Relaxed surfaces of C11Zr8Sc8Mg6Ba2Pd (R-3m)

Miller indices refer to the conventional cell with roughly a = 6.7 Å, c = 52.4 Å. A slab's termination, or an adsorbate's site, needn't be the most stable one. Unless it was free, the lattice is the bulk crystal's, which may come from another functional.

A (0001) slab with Ba4Mg2 beyond the crystal's formula (Ba8C22Mg14Pd2Sc16Zr16, net moment 1.3 μB), relaxed in r2SCAN:
78
Lattice="6.7007 0 0 0 11.6059 0 0 0 37.4583" pbc="T T F"
Ba 0 4.708 8.765
Ba 3.353 9.129 8.827
Mg 3.351 2.038 9.749
Pd 6.699 7.639 10.249
Ba 0 11.591 10.585
Ba 3.35 5.761 10.976
Mg 1.572 2.923 12.128
Mg 5.129 2.923 12.128
Mg 1.628 8.675 12.114
Mg 5.073 8.675 12.115
Mg 3.351 11.496 12.061
Mg 0 5.86 12.215
Sc 1.682 0.973 14.816
Sc 5.019 0.973 14.816
Sc 3.35 3.868 14.831
Sc 0 9.651 14.836
Sc 3.35 9.664 14.84
Sc 0 3.875 14.853
Sc 1.669 6.774 14.857
Sc 5.031 6.774 14.857
C 0 0 15.985
C 1.669 2.905 15.963
C 5.032 2.905 15.964
C 0 5.793 15.985
C 3.35 5.801 16.017
C 1.686 8.711 15.976
C 5.015 8.711 15.976
C 3.35 11.596 15.953
Zr 0 1.877 17.349
Zr 3.35 1.934 17.404
Zr 1.725 4.862 17.368
Zr 4.976 4.862 17.369
Zr 0 7.738 17.427
Zr 3.35 7.683 17.374
Zr 1.627 10.668 17.352
Zr 5.073 10.668 17.352
C 1.674 0.967 18.719
C 5.026 0.967 18.719
C 3.35 3.869 18.729
C 1.674 6.77 18.739
C 5.026 6.77 18.739
C 0 9.672 18.729
Zr 0 11.605 20.031
Zr 3.35 0.055 20.085
Zr 1.725 2.875 20.09
Zr 4.976 2.875 20.09
Zr 3.35 5.803 20.054
Zr 0 5.86 20.11
Zr 1.627 8.675 20.107
Zr 5.073 8.675 20.107
C 3.35 1.936 21.441
C 0 1.944 21.473
C 1.669 4.832 21.495
C 5.032 4.832 21.495
C 0 7.737 21.473
C 3.35 7.747 21.506
C 1.686 10.632 21.483
C 5.015 10.632 21.483
Sc 1.669 0.963 22.602
Sc 5.031 0.963 22.602
Sc 0 3.862 22.606
Sc 3.35 3.869 22.627
Sc 1.682 6.764 22.642
Sc 5.019 6.764 22.643
Sc 0 9.692 22.623
Sc 3.35 9.68 22.618
Mg 0 1.878 25.243
Mg 1.571 4.814 25.331
Mg 5.129 4.814 25.331
Mg 1.628 10.668 25.343
Mg 5.073 10.669 25.344
Mg 3.35 7.847 25.397
Ba 3.351 1.977 26.482
Ba 0 7.752 26.873
Pd 0.001 0.098 27.209
Mg 3.35 5.7 27.709
Ba 3.347 10.214 28.632
Ba 0 3.029 28.693

A (0001) slab with C11Sc8Zr8 beyond the crystal's formula (Ba2C22Mg6PdSc16Zr16, net moment 0.5 μB), relaxed in r2SCAN:
63
Lattice="6.7007 0 0 -3.3503 5.8029 0 0 0 41.049" pbc="T T F"
Sc -1.655 2.913 7.925
Sc 1.655 2.913 7.925
Sc 0 5.78 7.925
Sc 0 0 7.968
C 0 1.924 9.032
C -1.684 4.841 9.032
C 1.684 4.841 9.032
C 3.35 1.934 9.076
Zr 1.729 0.998 10.45
Zr 4.972 0.998 10.45
Zr 3.35 3.807 10.45
Zr 0 3.869 10.512
C -1.674 2.902 11.811
C 1.674 2.902 11.811
C 0 5.801 11.811
Zr 3.35 1.934 13.126
Zr 0 1.989 13.18
Zr -1.628 4.809 13.18
Zr 1.628 4.809 13.18
C 0 3.869 14.531
C 1.661 0.959 14.574
C 5.039 0.959 14.574
C 3.35 3.885 14.574
Sc 0 0 15.722
Sc 3.35 0.008 15.698
Sc 1.682 2.898 15.698
Sc 5.019 2.898 15.698
Mg 1.762 1.017 18.415
Mg 4.939 1.017 18.415
Mg 3.35 3.768 18.415
Ba 0 3.869 19.583
Pd 3.35 1.934 20.524
Ba 0 0 21.466
Mg 3.35 0.1 22.634
Mg 1.762 2.851 22.634
Mg 4.939 2.851 22.634
Sc 0 3.869 25.327
Sc 1.682 0.971 25.351
Sc 5.019 0.971 25.351
Sc 3.35 3.861 25.351
C 0 0 26.518
C -1.661 2.909 26.475
C 1.661 2.909 26.475
C 0 5.787 26.475
Zr 0 1.88 27.869
Zr 3.35 1.934 27.923
Zr -1.722 4.863 27.869
Zr 1.722 4.863 27.869
C 1.674 0.966 29.238
C 5.027 0.966 29.238
C 3.35 3.87 29.238
Zr 0 0 30.537
Zr 3.35 0.062 30.599
Zr 1.729 2.871 30.599
Zr 4.972 2.871 30.599
C 0 1.945 32.017
C 3.35 1.934 31.973
C -1.666 4.831 32.017
C 1.666 4.831 32.017
Sc 1.655 0.956 33.124
Sc 5.046 0.956 33.124
Sc 0 3.869 33.081
Sc 3.35 3.892 33.124

A (0001) slab with Ba4C11Mg8Sc8Zr8 beyond the crystal's formula (Ba6C22Mg14PdSc16Zr16, net moment 0.7 μB), relaxed in r2SCAN:
75
Lattice="6.7007 0 0 -3.3503 5.8029 0 0 0 54.8891" pbc="T T F"
Ba 0.001 3.868 8.719
Mg 3.352 1.933 9.725
Ba -3.349 5.802 10.73
Mg -1.628 2.927 12.126
Mg 1.632 2.927 12.126
Mg 0.001 5.749 12.126
Sc 1.685 0.97 14.83
Sc 5.021 0.97 14.83
Sc 3.353 3.859 14.83
Sc 0.002 3.867 14.851
C -1.666 2.904 15.969
C 1.67 2.904 15.97
C -3.348 5.802 15.997
C 0.002 5.793 15.969
Zr 0.002 1.877 17.359
Zr 3.353 1.933 17.413
Zr -1.721 4.862 17.359
Zr 1.726 4.862 17.359
C 1.676 0.965 18.729
C 5.029 0.965 18.729
C 3.353 3.869 18.729
Zr -3.348 5.801 20.04
Zr 3.353 0.053 20.095
Zr 1.725 2.873 20.095
Zr 4.981 2.873 20.095
C 3.353 1.933 21.447
C 0.003 1.949 21.49
C -1.659 4.826 21.49
C 1.664 4.826 21.49
Sc 1.671 0.962 22.613
Sc 5.035 0.962 22.613
Sc 0.002 3.867 22.636
Sc 3.353 3.875 22.613
Mg 0.006 1.833 25.334
Mg -1.76 4.885 25.331
Mg 1.766 4.881 25.334
Ba 3.358 1.93 26.502
Pd 0 0 27.445
Ba -0.007 3.873 28.387
Mg 1.585 0.922 29.555
Mg 5.11 0.918 29.559
Mg 3.344 3.97 29.555
Sc -0.002 1.928 32.276
Sc 3.348 1.936 32.253
Sc -1.685 4.841 32.276
Sc 1.679 4.841 32.276
C 1.686 0.977 33.399
C 5.009 0.977 33.399
C -0.003 3.87 33.442
C 3.348 3.854 33.399
Zr 6.698 0.001 34.849
Zr -1.63 2.93 34.794
Zr 1.625 2.93 34.795
Zr -0.002 5.75 34.794
C -0.002 1.934 36.161
C -1.679 4.838 36.161
C 1.674 4.838 36.161
Zr 1.624 0.94 37.53
Zr 5.072 0.941 37.53
Zr -0.002 3.87 37.477
Zr 3.348 3.926 37.53
C 3.348 0.01 38.92
C 6.698 0.001 38.892
C 1.68 2.899 38.92
C 5.016 2.898 38.92
Sc 3.348 1.936 40.039
Sc -0.002 1.944 40.059
Sc -1.67 4.833 40.059
Sc 1.666 4.833 40.059
Mg 3.349 0.054 42.763
Mg 1.719 2.876 42.763
Mg 4.978 2.876 42.763
Ba 6.699 0.001 44.159
Mg -0.002 3.87 45.164
Ba 3.349 1.935 46.17

A (0001) slab with Ba4Mg10 beyond the crystal's formula (Ba8C22Mg22Pd2Sc16Zr16, net moment 1.6 μB), relaxed in r2SCAN:
86
Lattice="6.7007 0 0 0 11.6059 0 0 0 37.4583" pbc="T T F"
Mg 0.002 10.083 7.758
Mg 3.352 3.511 8.008
Mg 1.8 0.916 8.272
Mg 4.91 0.923 8.257
Ba 3.351 8.923 8.452
Ba 0.001 4.354 8.592
Mg 6.7 7.823 9.842
Pd 3.357 2.005 10.126
Ba 3.351 5.747 10.913
Ba 6.696 11.55 11.009
Mg 3.347 0.041 12.039
Mg 1.679 2.879 12.067
Mg 5.027 2.879 12.069
Mg 0.002 5.781 12.179
Mg 1.76 8.707 12.185
Mg 4.94 8.704 12.186
Sc 1.682 0.967 14.828
Sc 5.018 0.967 14.828
Sc 0 3.865 14.828
Sc 3.35 3.863 14.829
Sc 1.672 6.779 14.842
Sc 5.029 6.779 14.842
Sc 0 9.656 14.837
Sc 3.35 9.676 14.846
C 0 0 16
C 1.666 2.907 15.962
C 5.034 2.907 15.961
C 0 5.788 15.972
C 3.35 5.802 16.007
C 1.686 8.711 15.982
C 5.014 8.711 15.983
C 3.35 11.6 15.966
Zr 0 1.879 17.354
Zr 3.35 1.936 17.409
Zr 1.722 4.862 17.36
Zr 4.979 4.862 17.359
Zr 0 7.736 17.417
Zr 3.35 7.682 17.366
Zr 1.626 10.667 17.359
Zr 5.074 10.667 17.36
C 1.675 0.971 18.725
C 5.026 0.971 18.725
C 3.35 3.869 18.729
C 1.675 6.766 18.734
C 5.026 6.766 18.734
C 0 9.672 18.729
Zr 0 0.001 20.041
Zr 3.35 5.801 20.05
Zr 3.35 0.056 20.092
Zr 1.722 2.876 20.099
Zr 4.978 2.875 20.099
Zr 0 5.858 20.105
Zr 1.627 8.676 20.099
Zr 5.074 8.676 20.099
C 0 1.949 21.487
C 3.35 1.935 21.451
C 1.666 4.83 21.497
C 5.035 4.83 21.497
C 0 7.738 21.459
C 3.351 7.744 21.493
C 1.686 10.632 21.476
C 5.015 10.632 21.476
Sc 1.672 0.959 22.617
Sc 5.029 0.959 22.617
Sc 0 3.872 22.631
Sc 3.351 3.874 22.629
Sc 1.683 6.77 22.631
Sc 5.018 6.77 22.63
Sc 0 9.687 22.622
Sc 3.35 9.667 22.612
Mg 6.699 1.956 25.279
Mg 1.761 10.639 25.272
Mg 4.94 10.637 25.273
Mg 1.674 4.858 25.389
Mg 5.022 4.859 25.392
Mg 3.354 7.697 25.419
Ba 0.005 7.793 26.449
Ba 3.349 1.99 26.545
Pd 3.344 5.732 27.333
Mg 0.001 11.52 27.616
Ba 6.7 3.383 28.866
Ba 3.349 10.42 29.006
Mg 1.79 6.814 29.201
Mg 4.901 6.821 29.186
Mg 3.349 4.226 29.45
Mg 6.698 9.26 29.7
